Relaxed crystal structures

ScNbN2 (P63/mmc), relaxed in r2SCANh:
{"group": "P6_3/mmc", "cell": {"a": 3.061, "c": 10.571}, "sites": [["Sc", "2a", 0, 0, 0], ["Nb", "2c", "1/3", "2/3", 0.25], ["N", "4f", "1/3", "2/3", 0.6232]]}

MgZrN2 (P63/mmc), relaxed in r2SCAN:
{"group": "P6_3/mmc", "cell": {"a": 3.145, "c": 10.6}, "sites": [["Mg", "2a", 0, 0, 0], ["Zr", "2c", "1/3", "2/3", 0.25], ["N", "4f", "1/3", "2/3", 0.6259]]}
